Relaxed structures: Im-3m Na(110) on P63/mmc Co(0001)

3 cells of Na(110) on 7 of Co(0001), with [001] along [1-100]; the film is strained by +2.1% and −2.7% in the plane and −0.1% along its normal. The learned potential PET-MAD placed the film on the substrate, for up to three pairs of terminations. DFT then relaxed up to 6 Å on each side of the interface, with the rest of the substrate held and the rest of the film rigid, and the same atoms of each slab alone.

The interface (Co42Na12), relaxed in r2SCAN+rVV10:
54
Lattice="0 4.2717 0 -8.6319 -2.1358 0 0 0 34.56" pbc="T T F"
Co -6.166 -0.712 6.591
Co -3.699 -0.712 6.591
Co -7.399 1.424 6.591
Co -4.933 1.424 6.591
Co -2.466 1.424 6.591
Co 0 1.424 6.591
Co -1.233 3.56 6.591
Co -7.399 -1.424 8.592
Co -6.166 0.712 8.592
Co -3.699 0.712 8.592
Co -1.233 0.712 8.592
Co -4.933 2.848 8.592
Co -2.466 2.848 8.592
Co 0 2.848 8.592
Co -6.166 -0.712 10.593
Co -3.699 -0.712 10.593
Co -7.399 1.424 10.593
Co -4.933 1.424 10.593
Co -2.466 1.424 10.593
Co 0 1.424 10.593
Co -1.233 3.56 10.593
Co -7.398 -1.426 12.555
Co -6.167 0.708 12.555
Co -3.699 0.709 12.555
Co -1.234 0.71 12.556
Co -4.934 2.845 12.555
Co -2.466 2.844 12.555
Co 0 2.844 12.556
Co -8.623 -0.719 14.615
Co -6.155 -0.711 14.623
Co -3.691 -0.714 14.611
Co -7.394 1.428 14.614
Co -4.922 1.422 14.61
Co -2.46 1.426 14.622
Co -1.221 3.563 14.614
Co -8.624 0.682 16.531
Co -6.17 0.73 16.537
Co -3.704 0.69 16.543
Co -4.915 2.827 16.545
Co -2.447 2.865 16.539
Co -7.383 -1.422 16.558
Co -1.237 0.716 16.557
Na -5.788 -0.421 19.112
Na -2.903 1.722 19.113
Na -0.026 3.945 19.109
Na -5.799 1.74 22.14
Na -0.046 1.762 22.144
Na -2.923 -0.392 22.152
Na -5.802 -0.387 25.098
Na -2.925 1.749 25.098
Na -0.048 3.885 25.098
Na -2.925 -0.383 28.05
Na -5.802 1.753 28.05
Na -0.047 1.753 28.05

The strained slab of Im-3m Na(110) alone (Na12), relaxed in r2SCAN+rVV10:
12
Lattice="0 4.2717 0 -8.6319 -2.1358 0 0 0 22.4" pbc="T T F"
Na -5.767 -0.376 6.559
Na -2.894 1.763 6.626
Na -0.009 3.896 6.583
Na -2.921 -0.377 9.716
Na -5.8 1.764 9.692
Na -0.044 1.76 9.699
Na -5.8 -0.382 12.678
Na -2.923 1.754 12.678
Na -0.046 3.89 12.678
Na -2.923 -0.378 15.63
Na -5.8 1.758 15.63
Na -0.045 1.758 15.63
